Relaxed structures: In0.125Ga0.875Sb/In0.3125Ga0.6875Sb on Al0.125Ga0.875Sb(001)

Each layer is strained to the substrate's lattice, and an alloy is one quasirandom cell.

Bulk In0.125Ga0.875Sb, strained in its (001) plane (14 Ga, 2 In and 16 Sb atoms), relaxed in r2SCAN+rVV10:
32
Lattice="8.6493 0 0 0 8.6493 0 0 0 12.4111" pbc="T T T"
Ga 0.02 4.341 0.745
Ga 4.308 4.339 0.751
In 0.021 8.638 0.755
Ga 4.301 8.635 0.755
Sb 6.49 4.409 2.242
Sb 2.163 4.326 2.326
Sb 6.397 8.558 2.327
Sb 2.248 0.004 2.413
Ga 2.183 2.185 3.909
In 6.478 2.181 3.899
Ga 2.178 6.468 3.904
Ga 6.469 6.462 3.9
Sb 8.648 6.486 5.429
Sb 0.088 2.163 5.509
Sb 4.245 2.172 5.533
Sb 4.324 6.47 5.455
Ga 0.014 4.342 7.003
Ga 4.312 4.339 7.005
Ga 0.013 8.632 7.006
Ga 4.311 8.629 7.009
Sb 6.486 0 8.535
Sb 2.176 4.34 8.531
Sb 6.473 4.325 8.51
Sb 2.162 8.637 8.555
Ga 2.181 2.18 10.06
Ga 6.467 2.179 10.06
Ga 2.18 6.473 10.059
Ga 6.465 6.471 10.058
Sb 0.01 6.405 11.531
Sb 0 2.248 11.554
Sb 4.322 2.162 11.635
Sb 4.308 6.487 11.614

Bulk In0.3125Ga0.6875Sb, strained in its (001) plane (11 Ga, 5 In and 16 Sb atoms), relaxed in r2SCAN+rVV10:
32
Lattice="8.6493 0 0 0 8.6493 0 0 0 12.7221" pbc="T T T"
In 0.012 4.362 0.791
Ga 4.319 4.373 0.795
In 0.014 8.607 0.794
In 4.314 8.62 0.797
Sb 6.402 4.429 2.398
Sb 2.249 4.327 2.47
Sb 6.49 8.545 2.493
Sb 2.164 0.006 2.565
In 6.478 2.187 4.044
Ga 6.471 6.461 4.049
Ga 2.183 2.187 4.063
Ga 2.178 6.468 4.052
Sb 4.338 6.483 5.591
Sb 8.635 6.467 5.569
Sb 0.084 2.173 5.673
Sb 4.248 2.163 5.694
Ga 4.328 4.357 7.156
Ga 8.644 4.354 7.156
Ga 4.327 8.614 7.155
Ga 8.644 8.611 7.156
Sb 2.164 4.416 8.641
Sb 6.469 0.001 8.721
Sb 6.483 4.325 8.699
Sb 2.175 8.55 8.663
In 2.183 2.172 10.27
Ga 6.458 2.18 10.265
Ga 2.184 6.467 10.253
Ga 6.464 6.472 10.256
Sb 0.014 6.485 11.726
Sb 8.554 2.159 11.841
Sb 4.309 6.41 11.82
Sb 4.41 2.257 11.937

A superlattice of the two layers (35 Ga, 13 In and 48 Sb atoms), relaxed in r2SCAN:
96
Lattice="8.6493 0 0 0 8.6493 0 0 0 37.6998" pbc="T T T"
In 0.045 8.618 0.736
Ga 0.055 4.375 0.801
Ga 4.277 4.363 0.819
Ga 4.264 8.609 0.81
Sb 6.495 4.418 2.251
Sb 6.411 8.552 2.308
Sb 2.162 4.351 2.402
Sb 2.224 8.634 2.46
Ga 2.178 2.181 3.928
In 6.484 2.175 3.885
Ga 6.475 6.469 3.9
Ga 2.175 6.476 3.966
Sb 8.635 6.488 5.447
Sb 0.081 2.161 5.511
Sb 4.255 2.169 5.527
Sb 4.341 6.475 5.467
Ga 0.009 4.338 6.997
Ga 4.319 4.335 7.002
Ga 0.01 8.635 7
Ga 4.318 8.634 7.006
Sb 6.49 0.001 8.52
Sb 2.173 4.338 8.517
Sb 6.479 4.323 8.503
Sb 2.162 8.636 8.534
Ga 2.175 2.173 10.035
Ga 6.476 2.172 10.035
Ga 2.175 6.477 10.038
Ga 6.474 6.476 10.035
Sb 8.648 2.228 11.53
Sb 0.01 6.422 11.518
Sb 4.328 2.158 11.583
Sb 4.315 6.489 11.571
Ga 0.014 4.333 13.099
Ga 4.318 4.331 13.092
Ga 4.314 8.64 13.107
In 0.015 8.642 13.182
Sb 2.173 4.315 14.639
Sb 6.485 4.395 14.59
Sb 6.365 8.567 14.729
Sb 2.288 0.016 14.78
Ga 2.203 6.446 16.201
Ga 2.22 2.211 16.256
In 6.445 2.203 16.293
Ga 6.437 6.435 16.254
Sb 0.02 6.478 17.666
Sb 0.114 2.162 17.806
Sb 4.289 6.376 17.814
Sb 4.224 2.283 17.955
In 0.049 4.369 19.469
Ga 4.26 4.378 19.532
In 0.065 8.596 19.462
In 4.267 8.61 19.475
Sb 6.408 4.409 21.041
Sb 6.495 8.556 21.109
Sb 2.226 4.35 21.211
Sb 2.162 8.633 21.283
Ga 2.179 2.183 22.749
In 6.483 2.176 22.693
Ga 6.473 6.464 22.673
Ga 2.171 6.473 22.779
Sb 8.61 6.47 24.236
Sb 0.076 2.17 24.335
Sb 4.259 2.161 24.349
Sb 4.36 6.483 24.253
Ga 4.337 4.352 25.808
Ga 8.636 4.352 25.809
Ga 4.336 8.615 25.807
Ga 8.635 8.613 25.807
Sb 6.485 4.323 27.35
Sb 2.163 4.411 27.281
Sb 2.171 8.549 27.294
Sb 6.473 0.002 27.365
In 2.175 2.164 28.907
Ga 6.464 2.175 28.895
Ga 2.181 6.47 28.879
Ga 6.471 6.476 28.887
Sb 4.312 6.425 30.429
Sb 0.015 6.487 30.359
Sb 4.417 2.242 30.546
Sb 8.546 2.154 30.478
In 0.002 4.362 32.139
Ga 4.328 4.373 32.08
In 4.328 8.62 32.145
In 0.003 8.604 32.152
Sb 2.282 4.318 33.744
Sb 6.371 4.441 33.717
Sb 2.17 0.024 33.89
Sb 6.487 8.534 33.867
Ga 2.201 6.451 35.304
Ga 2.216 2.217 35.37
In 6.448 2.21 35.366
Ga 6.437 6.437 35.415
Sb 0.034 6.375 36.801
Sb 0.098 2.289 36.917
Sb 4.274 6.479 36.939
Sb 4.24 2.167 37.054
